Relaxed structures: Pm-3m ErMg(100) on Pnma GeS(100)

7 cells of ErMg(100) on 6 of GeS(100), with [021] along [021]; the film is strained by +0.9% and −3.9% in the plane and +2.1% along its normal. The learned potential PET-MAD placed the film on the substrate, for up to three pairs of terminations. DFT then relaxed up to 6 Å on each side of the interface, with the rest of the substrate held and the rest of the film rigid, and the same atoms of each slab alone.

The interface (28 Er, 60 Ge, 28 Mg and 60 S atoms), relaxed in r2SCAN+rVV10:
176
Lattice="7.2042 4.4093 0 -7.2042 8.8186 0 0 0 53.76" pbc="T T F"
Ge -0.901 2.646 6.877
Ge 2.701 2.646 6.877
Ge -4.503 7.055 6.877
Ge -0.901 7.055 6.877
Ge 2.701 7.055 6.877
Ge -0.901 11.465 6.877
S -2.699 4.247 7.187
S 0.903 4.247 7.187
S 4.505 4.247 7.187
S -6.301 8.656 7.187
S -2.699 8.656 7.187
S 0.903 8.656 7.187
S -0.897 2.056 9.218
S 2.705 2.056 9.218
S -4.499 6.465 9.218
S -0.897 6.465 9.218
S 2.705 6.465 9.218
S -0.897 10.875 9.218
Ge -2.698 4.867 9.52
Ge 0.904 4.867 9.52
Ge 4.506 4.867 9.52
Ge -6.3 9.276 9.52
Ge -2.698 9.276 9.52
Ge 0.904 9.276 9.52
Ge -0.9 3.83 12.241
Ge 2.702 3.83 12.241
Ge -4.503 8.24 12.241
Ge -0.9 8.239 12.241
Ge 2.702 8.239 12.241
Ge -0.9 12.649 12.241
S 0.901 2.235 12.537
S -2.702 6.644 12.537
S 0.9 6.644 12.537
S 4.503 6.644 12.537
S -2.702 11.054 12.537
S 0.901 11.054 12.537
S -0.9 4.44 14.606
S 2.702 4.44 14.606
S 6.304 4.44 14.606
S -4.503 8.849 14.606
S -0.9 8.849 14.606
S 2.702 8.849 14.606
Ge 0.9 1.626 14.902
Ge -2.702 6.035 14.902
Ge 0.9 6.035 14.902
Ge 4.503 6.035 14.902
Ge -2.702 10.444 14.902
Ge 0.9 10.444 14.902
Ge -0.901 2.784 17.501
Ge 2.702 2.784 17.501
Ge -4.503 7.193 17.501
Ge -0.9 7.193 17.501
Ge 2.702 7.193 17.501
Ge -0.901 11.602 17.501
S -2.702 4.379 17.796
S 0.9 4.379 17.796
S 4.503 4.379 17.796
S -6.304 8.788 17.796
S -2.702 8.788 17.796
S 0.9 8.788 17.796
S -0.9 2.174 19.866
S 2.702 2.174 19.866
S -4.503 6.584 19.866
S -0.901 6.584 19.866
S 2.702 6.584 19.866
S -0.9 10.993 19.866
Ge 0.9 0.579 20.161
Ge -2.702 4.988 20.161
Ge 0.9 4.988 20.161
Ge 4.503 4.988 20.161
Ge -2.702 9.398 20.161
Ge 0.9 9.398 20.161
Ge -0.9 3.83 22.76
Ge 2.702 3.83 22.76
Ge -4.503 8.24 22.76
Ge -0.9 8.239 22.76
Ge 2.702 8.239 22.76
Ge -0.9 12.649 22.76
S 0.901 2.235 23.055
S -2.702 6.644 23.055
S 0.9 6.644 23.055
S 4.503 6.644 23.055
S -2.702 11.054 23.055
S 0.901 11.054 23.055
S -0.9 4.44 25.125
S 2.702 4.44 25.125
S 6.304 4.44 25.125
S -4.503 8.849 25.125
S -0.9 8.849 25.125
S 2.702 8.849 25.125
Ge 0.9 1.626 25.42
Ge -2.702 6.035 25.42
Ge 0.9 6.035 25.42
Ge 4.503 6.035 25.42
Ge -2.702 10.444 25.42
Ge 0.9 10.444 25.42
Ge 2.904 2.981 27.535
Ge -0.766 11.958 27.993
Ge -1.177 6.839 28.089
Ge 2.639 6.97 28.162
S 0.675 8.328 28.233
Ge -0.739 2.49 28.262
S 0.953 4.179 28.273
S -3.251 4.474 28.42
Ge -4.62 7.693 28.368
S -2.526 8.824 28.446
S 0.752 0.509 28.542
S 4.475 4.272 28.578
S -0.356 10.998 30.395
Ge -3.847 5.034 30.541
Ge 0.81 8.859 30.496
S -1.044 5.91 30.567
S -1.149 2.669 30.748
Ge 0.901 4.713 30.723
S -4.227 7.337 30.73
S 2.338 6.585 30.787
Ge -1.72 9.079 30.865
Ge 5.67 5.426 32.284
S 3.244 2.689 32.369
Er -0.124 7.223 32.639
Er 0.739 2.71 32.741
Er -2.322 4.093 32.728
Ge -6.487 8.812 32.659
Er 1.7 10.462 32.782
Er -1.458 11.501 32.752
Er -3.663 8.913 32.877
Er 2.948 5.272 33.011
Mg 0.227 4.818 34.94
Mg 5.534 5.93 34.926
Mg -2.776 6.531 34.902
Mg 2.293 7.854 34.891
Mg 3.29 2.679 34.994
Mg -0.764 9.465 34.993
Mg -5.912 8.417 35.17
Er 2.856 5.282 36.849
Er 0.799 2.209 36.946
Er -2.297 4.004 36.894
Er 1.815 10.274 36.949
Er -1.334 12.125 36.886
Er -0.234 7.138 37.033
Er -3.299 9.025 36.954
Mg 3.359 2.742 38.8
Mg 0.271 4.632 38.8
Mg 5.417 5.892 38.8
Mg -2.816 6.522 38.8
Mg 2.33 7.782 38.8
Mg -5.904 8.412 38.8
Mg -0.758 9.671 38.8
Er 0.786 2.113 40.715
Er -2.302 4.002 40.715
Er 2.844 5.262 40.715
Er -0.243 7.152 40.715
Er -3.331 9.041 40.715
Er 1.815 10.301 40.715
Er -1.273 12.191 40.715
Mg 3.361 2.742 42.664
Mg 0.273 4.632 42.664
Mg 5.419 5.891 42.664
Mg -2.814 6.521 42.664
Mg 2.332 7.781 42.664
Mg -5.902 8.411 42.664
Mg -0.756 9.671 42.664
Er 0.787 2.111 44.645
Er -2.301 4.001 44.645
Er 2.845 5.261 44.645
Er -0.243 7.151 44.645
Er -3.33 9.04 44.645
Er 1.816 10.3 44.645
Er -1.272 12.19 44.645
Mg 3.361 2.742 46.673
Mg 0.273 4.632 46.673
Mg 5.419 5.892 46.673
Mg -2.814 6.522 46.673
Mg 2.332 7.781 46.673
Mg -5.901 8.411 46.673
Mg -0.756 9.671 46.673

The strained slab of Pm-3m ErMg(100) alone (28 Er and 28 Mg atoms), relaxed in r2SCAN+rVV10:
56
Lattice="7.2042 4.4093 0 -7.2042 8.8186 0 0 0 26.88" pbc="T T F"
Er 0.792 2.087 6.809
Er -2.296 3.977 6.809
Er 2.85 5.237 6.809
Er -0.238 7.126 6.809
Er -3.325 9.016 6.809
Er 1.821 10.276 6.809
Er -1.267 12.165 6.809
Mg 3.365 2.717 8.629
Mg 0.277 4.607 8.629
Mg 5.423 5.866 8.629
Mg -2.811 6.496 8.629
Mg 2.335 7.756 8.629
Mg -5.898 8.386 8.629
Mg -0.752 9.646 8.629
Er 0.791 2.087 10.509
Er -2.296 3.977 10.509
Er 2.85 5.237 10.509
Er -0.238 7.126 10.509
Er -3.325 9.016 10.509
Er 1.821 10.276 10.509
Er -1.267 12.166 10.509
Mg 3.364 2.717 12.431
Mg 0.277 4.607 12.431
Mg 5.423 5.867 12.431
Mg -2.811 6.497 12.431
Mg 2.335 7.756 12.431
Mg -5.898 8.386 12.431
Mg -0.753 9.646 12.431
Er 0.791 2.087 14.345
Er -2.296 3.977 14.345
Er 2.85 5.237 14.345
Er -0.238 7.126 14.345
Er -3.325 9.016 14.345
Er 1.82 10.276 14.345
Er -1.267 12.166 14.345
Mg 3.366 2.717 16.294
Mg 0.279 4.606 16.294
Mg 5.424 5.866 16.294
Mg -2.809 6.496 16.294
Mg 2.337 7.756 16.294
Mg -5.896 8.386 16.294
Mg -0.751 9.646 16.294
Er 0.792 2.086 18.276
Er -2.295 3.976 18.276
Er 2.85 5.236 18.276
Er -0.237 7.125 18.276
Er -3.325 9.015 18.276
Er 1.821 10.275 18.276
Er -1.266 12.165 18.276
Mg 3.366 2.717 20.304
Mg 0.279 4.606 20.304
Mg 5.425 5.866 20.304
Mg -2.809 6.496 20.304
Mg 2.337 7.756 20.304
Mg -5.896 8.386 20.304
Mg -0.75 9.646 20.304
